Relaxed structures from a DFT study of NMe3 adsorbed on bare RuO2(110)

They can include metastable forms and reference structures, such as a clean host or a free molecule. Learned potentials proposed many of the starting structures, and made any amorphous part.

A slab (C3H9NO72Ru36, net moment 10.2 μB), relaxed in r2SCAN+rVV10 with the first 36 atoms held:
121
Lattice="11.253 0 0 -4.1649 10.4539 0 0 0 30" pbc="T T F"
O 0 0 5
O 8.683 1.742 5
O 6.114 3.484 5
O 3.544 5.227 5
O 0.975 6.969 5
O -1.594 8.711 5
O 2.367 0.725 6.229
Ru 4.341 0.871 6.229
Ru 9.967 0.871 6.229
O 6.316 1.017 6.229
O -0.202 2.467 6.229
Ru 1.772 2.613 6.229
Ru 7.398 2.613 6.229
O 3.747 2.759 6.229
O 8.481 4.21 6.229
Ru -0.797 4.356 6.229
Ru 4.829 4.356 6.229
O 1.177 4.501 6.229
O 5.911 5.952 6.229
Ru 2.26 6.098 6.229
Ru 7.886 6.098 6.229
O -1.392 6.244 6.229
O 3.342 7.694 6.229
Ru -0.31 7.84 6.229
Ru 5.316 7.84 6.229
O 7.29 7.986 6.229
O 0.773 9.436 6.229
Ru -2.879 9.582 6.229
Ru 2.747 9.582 6.229
O 4.721 9.728 6.229
O 0 0 7.457
O 8.683 1.742 7.457
O 6.114 3.484 7.457
O 3.544 5.227 7.457
O 0.975 6.969 7.457
O -1.594 8.711 7.457
O 4.341 0.878 8.099
O 1.763 2.627 8.108
O -0.795 4.359 8.113
O 7.902 6.094 8.108
O 5.323 7.843 8.099
O 2.75 9.587 8.099
Ru 5.627 0.005 9.322
Ru 3.052 1.749 9.319
Ru 6.609 6.967 9.319
Ru 4.036 8.714 9.322
Ru 0.005 0.003 9.412
O 1.977 0.15 9.366
O 6.71 1.601 9.383
Ru 8.686 1.746 9.413
O -0.595 1.893 9.382
O 4.141 3.341 9.377
Ru 0.472 3.499 9.358
Ru 6.116 3.49 9.412
O 8.093 3.633 9.382
O 1.57 5.087 9.393
Ru -2.063 5.218 9.358
Ru 3.549 5.229 9.411
O 5.522 5.376 9.366
O -0.994 6.825 9.393
Ru 0.979 6.975 9.411
O 2.954 7.118 9.372
O 7.686 8.568 9.377
Ru -1.594 8.716 9.411
O 0.381 8.863 9.372
O 5.118 10.311 9.383
O 4.336 0.874 10.556
O 1.764 2.615 10.564
O 7.89 6.091 10.564
O 5.322 7.836 10.557
O 2.747 9.584 10.555
O -0.804 4.346 10.652
O 0.024 0.017 11.338
O 8.694 1.758 11.334
O 6.121 3.513 11.338
O 3.566 5.233 11.335
O 0.99 6.993 11.331
O -1.597 8.734 11.335
Ru 4.338 0.884 12.406
Ru 1.772 2.627 12.414
Ru 7.898 6.103 12.414
Ru 5.33 7.841 12.406
Ru 2.754 9.593 12.406
O 2.379 0.757 12.632
Ru 9.976 0.862 12.635
O 6.297 1.008 12.565
Ru 7.388 2.617 12.635
O 3.732 2.753 12.607
Ru -0.784 4.375 12.602
O 1.186 4.5 12.585
O 5.937 5.975 12.633
Ru 2.281 6.109 12.623
O -1.397 6.252 12.585
O 3.369 7.725 12.6
Ru -0.308 7.864 12.624
O 7.29 7.971 12.607
O 0.79 9.473 12.601
O 4.72 9.707 12.565
O -0.181 2.486 12.683
O 8.491 4.237 12.683
Ru 4.836 4.363 12.675
Ru -2.875 9.591 12.675
O 8.622 1.652 13.723
O 0.999 7.005 13.732
O 6.095 3.469 13.786
O 3.559 5.238 13.78
O -1.589 8.729 13.78
O 7.081 10.43 13.786
N -0.723 4.467 14.896
H 1.109 3.435 15.059
H 1.255 5.213 15.064
H 8.898 5.794 15.054
H -0.755 6.58 15.065
H 10.203 2.408 15.232
H 8.735 3.404 15.229
C 0.664 4.371 15.403
C -1.322 5.722 15.402
C 9.777 3.361 15.528
H 0.642 4.352 16.498
H -1.336 5.694 16.497
H 9.848 3.469 16.616

A slab (C3H9NO72Ru36, net moment 10.2 μB), relaxed in r2SCAN+rVV10 with the first 36 atoms held:
121
Lattice="11.253 0 0 -4.1649 10.4539 0 0 0 30" pbc="T T F"
O 0 0 5
O 8.683 1.742 5
O 6.114 3.484 5
O 3.544 5.227 5
O 0.975 6.969 5
O -1.594 8.711 5
O 2.367 0.725 6.229
Ru 4.341 0.871 6.229
Ru 9.967 0.871 6.229
O 6.316 1.017 6.229
O -0.202 2.467 6.229
Ru 1.772 2.613 6.229
Ru 7.398 2.613 6.229
O 3.747 2.759 6.229
O 8.481 4.21 6.229
Ru -0.797 4.356 6.229
Ru 4.829 4.356 6.229
O 1.177 4.501 6.229
O 5.911 5.952 6.229
Ru 2.26 6.098 6.229
Ru 7.886 6.098 6.229
O -1.392 6.244 6.229
O 3.342 7.694 6.229
Ru -0.31 7.84 6.229
Ru 5.316 7.84 6.229
O 7.29 7.986 6.229
O 0.773 9.436 6.229
Ru -2.879 9.582 6.229
Ru 2.747 9.582 6.229
O 4.721 9.728 6.229
O 0 0 7.457
O 8.683 1.742 7.457
O 6.114 3.484 7.457
O 3.544 5.227 7.457
O 0.975 6.969 7.457
O -1.594 8.711 7.457
O 4.34 0.869 8.1
O 1.771 2.61 8.1
O -0.8 4.354 8.102
O 7.882 6.097 8.107
O 5.317 7.836 8.107
O 2.746 9.579 8.102
Ru 3.056 1.74 9.325
Ru 0.487 3.483 9.321
Ru 9.164 5.228 9.33
Ru 6.6 6.967 9.339
Ru 4.035 8.706 9.331
Ru 1.461 10.452 9.321
O 1.973 0.143 9.384
O 6.708 1.593 9.373
Ru 8.682 1.739 9.414
O -0.596 1.887 9.379
O 4.138 3.336 9.378
Ru 6.113 3.481 9.415
O 8.087 3.628 9.381
O 1.568 5.079 9.373
Ru 3.542 5.224 9.415
O 5.518 5.37 9.386
O -1.001 6.821 9.375
Ru 0.973 6.967 9.414
O 2.947 7.113 9.381
O 7.683 8.564 9.381
Ru -1.595 8.709 9.416
O 0.379 8.855 9.379
O 5.113 10.306 9.375
Ru 7.086 10.452 9.415
O 4.342 0.871 10.565
O 1.772 2.613 10.565
O -0.796 4.358 10.559
O 7.898 6.096 10.578
O 5.311 7.851 10.578
O 2.749 9.584 10.559
O 11.244 0 11.342
O 8.679 1.73 11.343
O 6.112 3.465 11.34
O 3.528 5.218 11.34
O 0.966 6.959 11.342
O -1.591 8.703 11.342
Ru 4.339 0.867 12.416
Ru 1.77 2.609 12.416
Ru -0.797 4.349 12.409
Ru 2.741 9.58 12.41
O 5.915 5.955 12.537
Ru 7.88 6.091 12.459
Ru 5.312 7.831 12.459
O 2.377 0.738 12.607
O 6.3 0.995 12.627
O -0.193 2.481 12.611
O 3.732 2.737 12.623
O 8.502 4.212 12.59
Ru 4.829 4.355 12.636
O 1.164 4.478 12.627
O -1.4 6.215 12.629
O 3.337 7.714 12.589
O 7.279 7.969 12.576
O 0.783 9.45 12.611
Ru -2.884 9.576 12.639
O 4.697 9.709 12.63
Ru 9.96 0.868 12.665
Ru 7.403 2.609 12.662
Ru 2.255 6.099 12.662
Ru -0.309 7.831 12.664
O 8.684 1.745 13.789
O 6.127 3.5 13.769
O 3.555 5.245 13.769
O 0.977 6.971 13.789
O -1.593 8.71 13.772
O 7.086 10.453 13.773
H 7.598 5.769 14.412
H 5.106 7.414 14.41
H 8.282 7.378 14.979
H 6.314 8.677 14.982
C 7.739 6.489 15.293
C 5.709 7.826 15.292
H 5.343 5.044 15.602
N 6.494 6.807 15.903
H 8.362 5.897 15.967
H 4.918 8.164 15.965
C 5.746 5.668 16.408
H 6.402 5.056 17.027
H 4.918 6.025 17.02

A slab (C3H9NO72Ru36, net moment 5.4 μB), relaxed in rev-vdW-DF2 with the first 36 atoms held:
121
Lattice="11.316 0 0 -4.1882 10.5124 0 0 0 30.168" pbc="T T F"
O 0 0 5.028
O 8.732 1.752 5.028
O 6.148 3.503 5.028
O 3.564 5.256 5.028
O 0.981 7.008 5.028
O -1.603 8.76 5.028
O 2.38 0.729 6.264
Ru 4.365 0.876 6.264
Ru 10.023 0.876 6.264
O 6.351 1.023 6.264
O -0.203 2.481 6.264
Ru 1.782 2.628 6.264
Ru 7.439 2.628 6.264
O 3.768 2.775 6.264
O 8.528 4.234 6.264
Ru -0.802 4.38 6.264
Ru 4.856 4.38 6.264
O 1.184 4.526 6.264
O 5.944 5.985 6.264
Ru 2.273 6.132 6.264
Ru 7.93 6.132 6.264
O -1.4 6.279 6.264
O 3.361 7.737 6.264
Ru -0.312 7.884 6.264
Ru 5.346 7.884 6.264
O 7.331 8.031 6.264
O 0.777 9.489 6.264
Ru -2.895 9.636 6.264
Ru 2.762 9.636 6.264
O 4.747 9.783 6.264
O 0 0 7.499
O 8.732 1.752 7.499
O 6.148 3.503 7.499
O 3.564 5.256 7.499
O 0.981 7.008 7.499
O -1.603 8.76 7.499
O 4.366 0.882 8.156
O 1.772 2.641 8.166
O -0.799 4.385 8.171
O 7.946 6.128 8.166
O 5.352 7.887 8.156
O 2.765 9.64 8.156
Ru 5.659 0.005 9.369
O 1.983 0.143 9.418
O 6.755 1.617 9.433
Ru 3.07 1.758 9.369
O -0.603 1.896 9.428
O 4.168 3.368 9.428
Ru 0.476 3.518 9.404
O 8.133 3.646 9.428
O 1.584 5.122 9.442
Ru -2.075 5.248 9.403
O 5.548 5.399 9.418
O -0.995 6.871 9.442
Ru 0.984 7.013 9.45
Ru 6.645 7.006 9.369
O 2.965 7.15 9.422
O 7.734 8.623 9.428
Ru 4.059 8.762 9.369
O 0.378 8.905 9.422
O 5.151 10.377 9.432
Ru 0.003 0.003 9.45
Ru 8.735 1.757 9.453
Ru 6.15 3.508 9.451
Ru 3.568 5.258 9.453
Ru -1.603 8.765 9.453
O 4.362 0.88 10.594
O 1.776 2.631 10.601
O 7.936 6.128 10.601
O 5.351 7.882 10.594
O 2.765 9.64 10.591
O -0.806 4.374 10.681
O 0.017 0.02 11.382
O 8.748 1.775 11.38
O 6.161 3.527 11.382
O 3.585 5.266 11.384
O 0.995 7.031 11.378
O -1.602 8.783 11.385
Ru 4.37 0.897 12.47
Ru 1.79 2.652 12.476
Ru 7.949 6.148 12.476
Ru 5.364 7.895 12.47
Ru 2.774 9.654 12.467
O 2.401 0.774 12.644
O 6.335 1.013 12.59
O 3.759 2.774 12.615
O 1.188 4.528 12.621
O 5.979 6.021 12.644
O -1.401 6.284 12.622
O 3.392 7.781 12.615
O 7.334 8.023 12.615
O 0.806 9.535 12.615
O 4.745 9.764 12.59
Ru 10.043 0.876 12.675
O -0.172 2.515 12.702
Ru 7.434 2.645 12.675
O 8.548 4.276 12.702
Ru -0.785 4.405 12.663
Ru 4.875 4.395 12.704
Ru 2.292 6.153 12.665
Ru -0.3 7.91 12.665
Ru -2.889 9.659 12.704
O 8.677 1.67 13.727
O 6.135 3.485 13.818
O 3.58 5.279 13.786
O 1.005 7.043 13.775
O -1.589 8.784 13.785
O 7.116 10.493 13.819
N -0.732 4.483 14.961
H 1.094 3.414 15.109
H 1.266 5.203 15.12
H 8.968 5.85 15.119
H -0.718 6.605 15.129
H 10.22 2.416 15.288
H 8.758 3.446 15.282
C 0.66 4.362 15.463
C -1.309 5.753 15.47
C 9.807 3.383 15.587
H 0.647 4.34 16.567
H -1.323 5.728 16.573
H 9.872 3.485 16.685

A slab (C3H9NO72Ru36, net moment 7.9 μB), relaxed in vdW-DF2 with the first 36 atoms held:
121
Lattice="11.6063 0 0 -4.2956 10.7821 0 0 0 30.942" pbc="T T F"
O 0 0 5.157
O 8.956 1.797 5.157
O 6.306 3.593 5.157
O 3.655 5.391 5.157
O 1.006 7.188 5.157
O -1.644 8.985 5.157
O 2.441 0.748 6.425
Ru 4.477 0.898 6.425
Ru 10.28 0.898 6.425
O 6.514 1.049 6.425
O -0.208 2.545 6.425
Ru 1.828 2.695 6.425
Ru 7.63 2.695 6.425
O 3.865 2.846 6.425
O 8.747 4.342 6.425
Ru -0.822 4.493 6.425
Ru 4.981 4.493 6.425
O 1.214 4.642 6.425
O 6.097 6.139 6.425
Ru 2.331 6.29 6.425
Ru 8.134 6.29 6.425
O -1.436 6.44 6.425
O 3.447 7.936 6.425
Ru -0.32 8.086 6.425
Ru 5.483 8.086 6.425
O 7.519 8.237 6.425
O 0.797 9.732 6.425
Ru -2.969 9.883 6.425
Ru 2.833 9.883 6.425
O 4.869 10.034 6.425
O 0 0 7.691
O 8.956 1.797 7.691
O 6.306 3.593 7.691
O 3.655 5.391 7.691
O 1.006 7.188 7.691
O -1.644 8.985 7.691
O 4.478 0.903 8.366
O 1.82 2.706 8.375
O -0.82 4.496 8.383
O 8.146 6.286 8.375
O 5.488 8.088 8.366
O 2.836 9.887 8.366
Ru 5.804 0.004 9.616
Ru 3.149 1.802 9.614
Ru 6.815 7.186 9.614
Ru 4.162 8.987 9.616
Ru 0.004 0.003 9.696
O 2.035 0.15 9.662
O 6.924 1.655 9.674
Ru 8.959 1.801 9.696
O -0.617 1.947 9.674
O 4.273 3.45 9.67
Ru 0.487 3.608 9.651
Ru 6.307 3.598 9.696
O 8.344 3.741 9.674
O 1.621 5.25 9.683
Ru -2.129 5.382 9.65
Ru 3.659 5.393 9.695
O 5.692 5.54 9.662
O -1.023 7.043 9.683
Ru 1.008 7.192 9.695
O 3.042 7.336 9.667
O 7.93 8.84 9.67
Ru -1.644 8.989 9.695
O 0.389 9.135 9.666
O 5.281 10.639 9.674
O 4.475 0.902 10.879
O 1.821 2.698 10.885
O 8.139 6.284 10.885
O 5.488 8.084 10.879
O 2.835 9.886 10.876
O -0.826 4.487 10.963
O 0.016 0.013 11.675
O 8.967 1.812 11.668
O 6.312 3.613 11.675
O 3.671 5.397 11.673
O 1.016 7.204 11.668
O -1.645 9.002 11.673
Ru 4.478 0.911 12.798
Ru 1.83 2.709 12.799
Ru 8.145 6.297 12.799
Ru 5.495 8.091 12.798
Ru 2.839 9.893 12.795
O 6.494 1.032 12.937
O 4.862 10.009 12.937
O 2.461 0.786 12.987
Ru 10.291 0.893 13.007
O -0.178 2.57 13.035
Ru 7.623 2.703 13.007
O 3.847 2.833 12.968
O 8.76 4.379 13.034
Ru -0.81 4.51 12.994
Ru 4.987 4.501 13.049
O 1.219 4.632 12.965
O 6.126 6.171 12.987
Ru 2.349 6.299 12.998
O -1.448 6.44 12.966
O 3.474 7.972 12.956
Ru -0.318 8.107 12.999
O 7.514 8.216 12.968
O 0.819 9.772 12.957
Ru -2.964 9.893 13.048
O 8.909 1.728 14.094
O 1.023 7.215 14.114
O 6.29 3.585 14.169
O 3.671 5.405 14.162
O -1.638 9.005 14.162
O 7.308 10.763 14.168
N -0.754 4.589 15.401
H 1.115 3.579 15.553
H 1.232 5.355 15.554
H 9.206 5.929 15.554
H -0.804 6.718 15.554
H 10.527 2.507 15.715
H 9.054 3.493 15.716
C 0.66 4.506 15.905
C -1.369 5.864 15.905
C 10.093 3.452 16.025
H 0.653 4.494 17.001
H -1.377 5.853 17.001
H 10.153 3.54 17.116
